Relaxed structures from a DFT study of these cases:
- a 2-atom Nb cluster on monolayer WSe2
- a single Nb adatom on monolayer WSe2
- a 3-atom Nb cluster on monolayer WSe2
- a 4-atom Nb cluster on monolayer WSe2
- a 5-atom Nb cluster on monolayer WSe2
- a 6-atom Nb cluster on monolayer WSe2

They can include metastable forms and reference structures, such as a clean host or a free molecule. Learned potentials proposed many of the starting structures, and made any amorphous part.

A slab (Nb5Se32W16, net moment 1 μB), relaxed in PBEsol:
53
Lattice="13.0828 0 0 6.5414 11.33 0 0 0 21.6103" pbc="T T F"
Se 4.911 0.936 1.931
Se 8.178 0.943 1.936
Se 3.266 3.752 1.913
Se 6.547 3.773 1.925
Se 9.814 3.777 1.936
Se 4.925 6.625 1.913
Se 8.187 6.609 1.931
Se 9.807 9.444 1.931
Se 11.44 0.948 1.952
Se 1.622 0.962 1.961
Se 13.078 3.822 2.013
Se 11.471 6.593 1.973
Se 14.714 6.612 2.011
Se 6.519 9.444 1.961
Se 13.108 9.43 1.973
Se 16.312 9.424 2.013
W 3.274 0.002 3.61
W 6.549 0.017 3.616
W 9.795 0.028 3.628
W 13.07 0.007 3.632
W 4.908 2.832 3.598
W 8.177 2.833 3.611
W 11.414 2.833 3.628
W 1.662 2.853 3.638
W 3.342 5.624 3.589
W 6.543 5.663 3.599
W 9.8 5.65 3.616
W 4.901 8.464 3.638
W 8.176 8.494 3.61
W 11.441 8.502 3.601
W 13.077 5.712 3.694
W 14.674 8.48 3.693
Se 1.645 0.943 5.291
Se 11.438 0.95 5.309
Se 4.904 0.958 5.283
Se 8.165 0.962 5.306
Se 13.067 3.731 5.342
Se 3.309 3.767 5.307
Se 6.542 3.776 5.273
Se 9.791 3.778 5.305
Se 4.933 6.581 5.307
Se 8.164 6.604 5.283
Se 6.547 9.434 5.291
Se 9.805 9.446 5.284
Se 16.385 9.477 5.342
Se 14.923 6.491 5.422
Se 11.348 6.668 5.379
Se 12.982 9.499 5.379
Nb 13.175 5.818 7.06
Nb 14.63 8.34 7.06
Nb 12.1 8.118 7.635
Nb 15.288 6.279 8.373
Nb 13.423 7.356 9.39

A slab (Nb5Se32W16, net moment 1 μB), relaxed in rev-vdW-DF2:
53
Lattice="13.2181 0 0 6.609 11.4472 0 0 0 21.8338" pbc="T T F"
Se 3.303 3.791 1.943
Se 4.977 6.692 1.943
Se 4.961 0.946 1.963
Se 1.639 0.969 1.992
Se 8.263 0.953 1.968
Se 11.559 0.958 1.985
Se 6.615 3.812 1.959
Se 9.915 3.814 1.968
Se 13.213 3.853 2.037
Se 8.27 6.678 1.963
Se 11.583 6.665 1.998
Se 14.869 6.678 2.035
Se 6.588 9.543 1.992
Se 9.908 9.542 1.964
Se 13.237 9.531 1.997
Se 16.488 9.525 2.037
W 4.958 2.86 3.64
W 3.377 5.681 3.624
W 6.611 5.723 3.64
W 11.561 8.589 3.64
W 3.307 0.003 3.65
W 6.615 0.017 3.654
W 9.896 0.026 3.668
W 13.206 0.007 3.672
W 1.678 2.882 3.674
W 8.261 2.862 3.652
W 11.534 2.863 3.668
W 9.902 5.71 3.654
W 13.208 5.765 3.721
W 4.952 8.553 3.675
W 8.26 8.581 3.651
W 14.828 8.574 3.72
Se 1.661 0.955 5.34
Se 4.955 0.966 5.333
Se 6.61 3.815 5.323
Se 8.25 6.673 5.333
Se 6.613 9.531 5.34
Se 9.905 9.544 5.33
Se 8.249 0.97 5.353
Se 11.556 0.959 5.357
Se 3.341 3.807 5.352
Se 9.894 3.819 5.353
Se 13.205 3.775 5.386
Se 4.982 6.65 5.352
Se 11.479 6.731 5.418
Se 13.128 9.588 5.418
Se 16.549 9.571 5.386
Se 15.056 6.571 5.454
Nb 13.33 5.886 7.163
Nb 14.783 8.407 7.164
Nb 12.251 8.187 7.747
Nb 15.462 6.335 8.471
Nb 13.589 7.417 9.514

A slab (Nb6Se32W16), relaxed in r2SCAN+rVV10:
54
Lattice="13.1976 0 0 6.5988 11.4295 0 0 0 21.8" pbc="T T F"
Se 4.953 0.941 1.997
Se 1.643 0.955 2.011
Se 8.255 0.956 2.012
Se 11.549 0.954 2.016
Se 3.267 3.823 1.962
Se 6.631 3.825 1.963
Se 9.902 3.809 2.024
Se 13.194 3.81 2.024
Se 4.95 6.671 1.993
Se 8.253 6.665 1.996
Se 11.549 6.67 2.011
Se 14.844 6.666 1.994
Se 6.593 9.525 1.995
Se 9.891 9.517 1.975
Se 13.207 9.515 1.973
Se 16.504 9.523 1.993
W 4.948 2.913 3.584
W 11.548 8.608 3.643
W 9.891 11.393 3.644
W 13.207 11.386 3.643
W 1.664 2.863 3.675
W 8.23 2.864 3.674
W 11.547 2.852 3.687
W 3.3 5.712 3.652
W 6.597 5.711 3.655
W 9.889 5.726 3.674
W 13.207 5.727 3.674
W 4.949 8.571 3.667
W 8.239 8.568 3.653
W 14.856 8.568 3.652
W 6.595 11.413 3.674
W 16.5 11.41 3.671
Se 1.652 0.943 5.346
Se 8.247 0.943 5.346
Se 11.546 0.938 5.343
Se 4.948 1.016 5.305
Se 3.328 3.803 5.326
Se 6.568 3.803 5.327
Se 9.892 3.819 5.338
Se 13.205 3.821 5.338
Se 4.948 6.661 5.32
Se 8.234 6.669 5.332
Se 11.549 6.705 5.335
Se 14.864 6.669 5.333
Se 6.6 9.514 5.336
Se 16.495 9.515 5.337
Se 9.892 9.503 5.389
Se 13.202 9.493 5.391
Nb 6.338 0 7.396
Nb 10.17 11.415 7.434
Nb 4.929 2.232 7.583
Nb 11.566 9.259 7.63
Nb 4.984 1.256 9.643
Nb 11.576 10.324 9.648

A slab (Nb6Se32W16), relaxed in r2SCAN+rVV10:
54
Lattice="13.1976 0 0 6.5988 11.4295 0 0 0 21.8" pbc="T T F"
Se 4.938 0.944 1.979
Se 8.259 0.931 1.974
Se 11.542 0.95 2.02
Se 1.637 0.953 2.008
Se 3.284 3.817 2.005
Se 6.589 3.806 1.976
Se 9.914 3.815 1.977
Se 13.202 3.81 2.005
Se 4.948 6.67 2.027
Se 8.238 6.688 1.953
Se 11.573 6.676 1.98
Se 14.86 6.665 2.023
Se 6.585 9.542 2.004
Se 9.893 9.53 1.995
Se 13.208 9.515 1.998
Se 16.511 9.514 2.022
W 6.59 0.001 3.641
W 4.929 2.841 3.644
W 8.255 2.839 3.62
W 6.63 5.717 3.649
W 9.89 5.752 3.613
W 8.229 8.579 3.645
W 3.296 0.004 3.662
W 13.197 0.004 3.68
W 11.555 2.862 3.667
W 14.841 2.855 3.677
W 3.303 5.702 3.692
W 13.199 5.71 3.674
W 4.972 8.579 3.691
W 11.548 8.57 3.656
W 14.854 8.573 3.684
W 16.488 11.427 3.679
Se 4.949 0.948 5.328
Se 1.652 0.95 5.345
Se 8.238 0.959 5.328
Se 3.305 3.792 5.346
Se 6.609 3.789 5.283
Se 9.882 3.84 5.293
Se 13.194 3.81 5.347
Se 8.257 6.658 5.321
Se 11.533 6.667 5.32
Se 14.845 6.667 5.35
Se 9.891 9.521 5.317
Se 13.188 9.533 5.329
Se 11.517 0.972 5.381
Se 4.987 6.637 5.382
Se 6.615 9.532 5.357
Se 16.503 9.522 5.355
Nb 10.494 1.775 7.893
Nb 6.873 3.671 7.925
Nb 9.488 4.043 7.928
Nb 5.875 5.924 7.938
Nb 8.315 1.568 7.956
Nb 8.066 6.124 7.959

A slab (Nb6Se32W16, net moment 2 μB), relaxed in r2SCAN+rVV10:
54
Lattice="13.1976 0 0 6.5988 11.4295 0 0 0 21.8" pbc="T T F"
Se 8.242 0.949 2.013
Se 11.554 0.949 2.012
Se 1.659 0.959 1.976
Se 4.939 0.959 1.976
Se 3.299 3.809 2.005
Se 6.6 3.809 2.013
Se 9.898 3.817 2.013
Se 13.197 3.809 2.013
Se 4.949 6.667 2.005
Se 8.238 6.672 1.976
Se 11.558 6.672 1.976
Se 14.847 6.667 2.005
Se 6.598 9.513 1.976
Se 9.898 9.524 1.982
Se 13.199 9.513 1.976
Se 16.497 9.525 2.013
W 9.898 5.754 3.641
W 6.633 11.409 3.641
W 13.163 11.409 3.641
W 3.3 0 3.65
W 9.898 0.002 3.662
W 1.656 2.839 3.663
W 4.943 2.838 3.663
W 8.25 2.857 3.663
W 11.546 2.857 3.663
W 3.299 5.715 3.673
W 6.612 5.729 3.663
W 13.184 5.729 3.663
W 4.968 8.577 3.663
W 8.248 8.572 3.65
W 11.548 8.572 3.65
W 14.828 8.577 3.663
Se 1.659 0.937 5.329
Se 4.94 0.937 5.33
Se 3.299 3.801 5.33
Se 4.957 6.672 5.329
Se 8.257 6.683 5.33
Se 11.54 6.683 5.33
Se 14.839 6.672 5.329
Se 6.616 9.524 5.33
Se 9.898 9.525 5.313
Se 13.18 9.524 5.33
Se 8.173 0.909 5.374
Se 11.623 0.908 5.374
Se 6.574 3.824 5.352
Se 13.222 3.824 5.352
Se 9.898 3.898 5.375
Se 16.497 9.496 5.351
Nb 9.898 0.178 7.122
Nb 8.402 2.768 7.122
Nb 11.394 2.768 7.121
Nb 8.602 1.157 9.146
Nb 11.195 1.156 9.145
Nb 9.898 3.404 9.143

A slab (Nb6Se32W16), relaxed in PBEsol:
54
Lattice="13.0828 0 0 6.5414 11.33 0 0 0 21.6103" pbc="T T F"
Se 4.897 0.938 1.938
Se 8.189 0.924 1.935
Se 6.534 3.774 1.941
Se 9.827 3.781 1.94
Se 8.164 6.628 1.913
Se 11.472 6.617 1.938
Se 1.623 0.946 1.966
Se 11.44 0.943 1.979
Se 3.255 3.785 1.965
Se 13.085 3.775 1.965
Se 4.905 6.612 1.986
Se 14.73 6.607 1.983
Se 9.807 9.447 1.952
Se 13.093 9.433 1.957
Se 16.369 9.432 1.982
Se 6.526 9.459 1.963
W 3.268 0.005 3.628
W 6.534 0.003 3.61
W 13.082 0.004 3.646
W 4.886 2.817 3.613
W 8.185 2.814 3.593
W 11.452 2.836 3.637
W 14.713 2.83 3.645
W 6.571 5.669 3.621
W 9.803 5.702 3.581
W 13.082 5.659 3.642
W 8.158 8.503 3.611
W 11.447 8.495 3.622
W 16.345 11.328 3.649
W 3.275 5.653 3.659
W 4.929 8.503 3.659
W 14.725 8.499 3.651
Se 1.64 0.941 5.318
Se 4.907 0.94 5.305
Se 8.167 0.949 5.309
Se 3.277 3.76 5.324
Se 6.551 3.758 5.261
Se 9.796 3.808 5.274
Se 13.078 3.775 5.324
Se 8.185 6.602 5.299
Se 11.431 6.609 5.296
Se 14.715 6.609 5.323
Se 6.561 9.448 5.331
Se 9.805 9.438 5.29
Se 16.359 9.44 5.33
Se 13.072 9.451 5.302
Se 11.42 0.959 5.356
Se 4.942 6.579 5.36
Nb 10.431 1.804 7.808
Nb 8.262 1.573 7.906
Nb 6.803 3.648 7.879
Nb 9.411 4.04 7.884
Nb 5.79 5.871 7.872
Nb 7.973 6.092 7.913

A slab (Nb6Se32W16), relaxed in rev-vdW-DF2:
54
Lattice="13.2181 0 0 6.609 11.4472 0 0 0 21.8338" pbc="T T F"
Se 8.249 6.698 1.941
Se 4.946 0.946 1.966
Se 8.273 0.933 1.964
Se 1.639 0.954 1.996
Se 11.558 0.951 2.009
Se 3.289 3.824 1.993
Se 6.601 3.813 1.97
Se 9.928 3.82 1.968
Se 13.22 3.815 1.993
Se 4.957 6.68 2.017
Se 11.591 6.686 1.967
Se 14.885 6.676 2.013
Se 9.908 9.544 1.982
Se 13.229 9.53 1.987
Se 16.538 9.53 2.014
Se 6.593 9.557 1.994
W 6.6 0.001 3.646
W 4.934 2.845 3.649
W 8.268 2.841 3.629
W 9.905 5.763 3.618
W 3.301 0.005 3.665
W 13.216 0.005 3.685
W 11.572 2.865 3.673
W 14.864 2.859 3.681
W 3.309 5.71 3.698
W 6.641 5.729 3.66
W 13.219 5.718 3.678
W 4.981 8.591 3.699
W 8.242 8.592 3.65
W 11.566 8.583 3.66
W 14.878 8.586 3.69
W 16.514 11.446 3.688
Se 4.955 0.949 5.35
Se 6.618 3.795 5.302
Se 9.898 3.849 5.311
Se 8.273 6.672 5.345
Se 11.552 6.678 5.342
Se 9.907 9.536 5.337
Se 13.207 9.547 5.35
Se 1.656 0.952 5.365
Se 8.249 0.957 5.352
Se 11.536 0.973 5.406
Se 3.309 3.797 5.369
Se 13.215 3.815 5.368
Se 4.994 6.647 5.409
Se 14.868 6.676 5.371
Se 6.627 9.547 5.379
Se 16.529 9.537 5.379
Nb 10.52 1.786 7.934
Nb 8.336 1.581 7.998
Nb 6.885 3.692 7.954
Nb 9.511 4.054 7.96
Nb 5.88 5.944 7.979
Nb 8.079 6.143 8.003

A slab (Nb6Se32W16, net moment 2 μB), relaxed in PBEsol:
54
Lattice="13.0828 0 0 6.5414 11.33 0 0 0 21.6103" pbc="T T F"
Se 1.644 0.951 1.936
Se 4.897 0.951 1.936
Se 8.166 6.613 1.936
Se 11.458 6.614 1.936
Se 6.54 9.43 1.936
Se 9.812 9.442 1.941
Se 13.084 9.43 1.936
Se 8.171 0.941 1.977
Se 11.453 0.941 1.977
Se 3.271 3.775 1.966
Se 6.541 3.777 1.967
Se 9.812 3.782 1.977
Se 13.083 3.777 1.968
Se 4.907 6.61 1.966
Se 14.717 6.61 1.966
Se 16.353 9.442 1.968
W 3.271 0 3.618
W 1.637 2.815 3.631
W 4.905 2.815 3.631
W 8.168 2.837 3.634
W 11.457 2.837 3.634
W 3.271 5.665 3.64
W 6.556 5.675 3.631
W 9.812 5.705 3.611
W 13.068 5.675 3.631
W 4.922 8.505 3.631
W 8.177 8.498 3.618
W 11.447 8.498 3.618
W 14.702 8.505 3.631
W 6.575 11.31 3.611
W 13.049 11.31 3.611
W 16.353 11.321 3.634
Se 1.644 0.93 5.307
Se 4.897 0.93 5.307
Se 8.1 0.9 5.34
Se 11.524 0.899 5.34
Se 3.271 3.767 5.303
Se 6.51 3.795 5.336
Se 13.114 3.795 5.336
Se 9.812 3.865 5.339
Se 4.914 6.614 5.303
Se 8.184 6.624 5.307
Se 11.44 6.624 5.307
Se 14.71 6.614 5.303
Se 6.558 9.441 5.307
Se 9.812 9.442 5.29
Se 13.066 9.441 5.307
Se 16.354 9.406 5.336
Nb 9.812 0.163 7.071
Nb 8.318 2.752 7.072
Nb 11.306 2.752 7.071
Nb 8.518 1.141 9.076
Nb 11.106 1.141 9.076
Nb 9.812 3.384 9.077

A slab (Nb6Se32W16, net moment 2 μB), relaxed in rev-vdW-DF2:
54
Lattice="13.2181 0 0 6.609 11.4472 0 0 0 21.8338" pbc="T T F"
Se 1.662 0.96 1.966
Se 4.947 0.96 1.966
Se 8.255 0.95 2.004
Se 11.572 0.95 2.004
Se 3.305 3.815 1.997
Se 6.606 3.817 1.995
Se 9.914 3.823 2.004
Se 13.221 3.818 1.995
Se 4.957 6.678 1.997
Se 8.251 6.683 1.966
Se 11.577 6.683 1.966
Se 14.87 6.678 1.997
Se 6.608 9.527 1.966
Se 9.914 9.539 1.973
Se 13.219 9.527 1.966
Se 16.523 9.536 1.996
W 9.914 5.764 3.647
W 6.644 11.427 3.648
W 13.183 11.427 3.648
W 3.305 0 3.658
W 1.653 2.844 3.669
W 4.956 2.844 3.67
W 8.25 2.867 3.667
W 11.577 2.867 3.667
W 3.305 5.724 3.681
W 6.624 5.734 3.67
W 13.204 5.734 3.67
W 4.973 8.593 3.67
W 8.262 8.585 3.658
W 11.566 8.585 3.658
W 14.854 8.593 3.67
W 16.522 11.436 3.667
Se 9.914 9.539 5.338
Se 1.661 0.94 5.354
Se 4.949 0.94 5.354
Se 8.19 0.913 5.383
Se 11.636 0.913 5.382
Se 3.304 3.805 5.351
Se 6.58 3.833 5.382
Se 13.248 3.833 5.382
Se 9.914 3.897 5.381
Se 4.966 6.683 5.352
Se 8.27 6.692 5.354
Se 11.557 6.692 5.354
Se 14.861 6.683 5.352
Se 6.626 9.539 5.354
Se 13.201 9.539 5.354
Se 16.522 9.505 5.382
Nb 9.913 0.175 7.156
Nb 8.414 2.775 7.156
Nb 11.413 2.775 7.157
Nb 8.605 1.152 9.163
Nb 11.223 1.151 9.163
Nb 9.914 3.42 9.164
